Relaxed structures: I4/mcm Ni2B(101) on P-3m1 CaZn2As2(10-11)

2 cells of Ni2B(101) on 1 of CaZn2As2(10-11), with [1-1-1] along [1-210]; the film is strained by +2.1% and −0.4% in the plane and −0.6% along its normal. The learned potential PET-MAD placed the film on the substrate, for up to three pairs of terminations. DFT then relaxed up to 6 Å on each side of the interface, with the rest of the substrate held and the rest of the film rigid, and the same atoms of each slab alone.

The interface (14 As, 14 B, 7 Ca, 28 Ni and 14 Zn atoms), relaxed in r2SCAN+rVV10:
77
Lattice="4.1336 0 0 -2.0668 7.8292 0 0 0 44.8" pbc="T T F"
Zn -0.004 2.436 6.588
As 2.062 3.704 6.706
Ca -0.009 5.819 7.029
As -0.009 0.099 7.152
Zn 2.06 1.232 8.056
Zn 2.067 4.061 9.208
As -0.003 5.314 9.937
Ca 2.063 7.471 10.177
As 2.064 1.788 10.46
Zn 0 3.026 11.124
Zn 0 5.731 12.416
As 2.067 6.963 13.124
Ca 2.067 1.282 13.362
As 0 3.43 13.599
Zn 2.067 4.662 14.307
Zn 2.067 7.367 15.6
As 2.067 0.77 16.308
Ca 0 2.919 16.546
As 2.067 5.067 16.783
Zn 0 6.299 17.491
Zn 2.067 1.175 18.784
As 0 2.407 19.492
Ca 2.067 4.556 19.729
As 0 6.704 19.966
Zn 0 0.107 20.675
Zn 0 2.812 21.967
As 2.075 4.034 22.671
Ca 0.004 6.187 22.916
As -0.01 0.495 23.144
Zn 2.048 1.712 23.76
Zn 2.1 4.602 25.116
As 0.051 5.804 25.858
Ca 0.058 0.076 26.182
As 2.147 2.306 26.208
Zn 0.105 3.57 27.086
Ni 0.157 5.794 28.227
Ni 1.283 1.769 28.354
B 3.306 2.209 28.71
B 2.222 6.218 28.673
Ni 2.316 4.17 28.765
Ni 3.33 0.214 28.882
Ni 0.232 3.569 29.849
Ni -0.808 7.47 29.873
B 0.248 1.464 30.145
B -0.825 5.391 30.075
Ni 1.214 5.879 30.392
Ni 2.305 1.975 30.47
Ni 3.394 0.128 31.491
Ni 2.356 4.08 31.46
B 1.326 0.631 31.744
B 0.295 4.545 31.736
Ni 0.312 2.475 31.993
Ni -0.72 6.37 31.991
Ni 2.4 1.917 33.05
Ni 1.367 5.831 33.05
B 1.383 3.741 33.319
B 0.349 7.655 33.319
Ni 0.357 0.323 33.575
Ni -0.676 4.238 33.575
Ni 0.424 2.414 34.648
Ni -0.61 6.329 34.648
B 2.491 2.906 34.907
B 1.457 6.821 34.907
Ni 2.511 0.823 35.155
Ni 1.478 4.737 35.155
Ni 0.473 0.284 36.17
Ni -0.561 4.199 36.17
B 3.577 2.089 36.512
B 2.544 6.004 36.512
Ni 1.535 2.617 36.78
Ni 0.502 6.531 36.78
Ni 2.664 0.819 37.843
Ni 1.631 4.733 37.843
B 0.548 1.258 37.98
B -0.485 5.172 37.98
Ni -0.426 3.086 38.234
Ni -1.46 7.001 38.234

The slab of P-3m1 CaZn2As2(10-11) alone (14 As, 7 Ca and 14 Zn atoms), relaxed in r2SCAN+rVV10:
35
Lattice="4.1336 0 0 -2.0668 7.8292 0 0 0 33.6" pbc="T T F"
Zn -0.004 2.436 6.845
As 2.062 3.704 6.964
Ca -0.009 5.819 7.287
As -0.009 0.099 7.41
Zn 2.06 1.232 8.314
Zn 2.067 4.061 9.466
As -0.003 5.314 10.195
Ca 2.063 7.471 10.434
As 2.064 1.788 10.717
Zn 0 3.026 11.381
Zn 0 5.731 12.674
As 2.067 6.963 13.382
Ca 2.067 1.282 13.62
As 0 3.43 13.857
Zn 2.067 4.662 14.565
Zn 2.067 7.367 15.858
As 2.067 0.77 16.566
Ca 0 2.919 16.803
As 2.067 5.067 17.041
Zn 0 6.299 17.749
Zn 2.067 1.175 19.041
As 0 2.407 19.75
Ca 2.067 4.556 19.987
As 0 6.704 20.224
Zn 0 0.107 20.932
Zn 0 2.812 22.225
As 2.068 4.037 22.915
Ca 0 6.196 23.175
As -0.003 0.524 23.406
Zn 2.064 1.759 24.158
Zn 2.068 4.635 25.322
As 0.002 5.737 26.224
Ca 0 0.03 26.307
As 2.067 2.126 26.661
Zn 0 3.386 26.747

The strained slab of I4/mcm Ni2B(101) alone (14 B and 28 Ni atoms), relaxed in r2SCAN+rVV10:
42
Lattice="4.1336 0 0 -2.0668 7.8292 0 0 0 23.04" pbc="T T F"
Ni 1.184 1.78 6.589
Ni 0.151 5.694 6.589
B 3.275 2.268 6.859
B 2.242 6.182 6.859
Ni 3.322 0.237 7.023
Ni 2.288 4.151 7.023
Ni 0.226 3.555 8.059
Ni -0.808 7.47 8.058
B 0.227 1.458 8.323
B -0.806 5.373 8.323
Ni 2.304 1.972 8.633
Ni 1.271 5.887 8.633
Ni 3.394 0.143 9.681
Ni 2.361 4.058 9.681
B 1.33 0.628 9.937
B 0.297 4.542 9.937
Ni 0.32 2.46 10.192
Ni -0.713 6.375 10.192
Ni 2.409 1.908 11.253
Ni 1.376 5.823 11.253
B 1.392 3.732 11.522
B 0.358 7.647 11.522
Ni 0.366 0.315 11.778
Ni -0.667 4.229 11.778
Ni 0.433 2.406 12.851
Ni -0.6 6.32 12.851
B 2.5 2.897 13.111
B 1.467 6.812 13.111
Ni 2.52 0.814 13.358
Ni 1.487 4.729 13.358
Ni 0.482 0.275 14.373
Ni -0.552 4.19 14.373
B -0.547 2.081 14.715
B -1.581 5.995 14.715
Ni 1.544 2.608 14.983
Ni 0.511 6.523 14.983
Ni 2.674 0.81 16.046
Ni 1.64 4.725 16.046
B 0.558 1.249 16.183
B -0.476 5.164 16.183
Ni -0.417 3.078 16.437
Ni -1.45 6.992 16.437
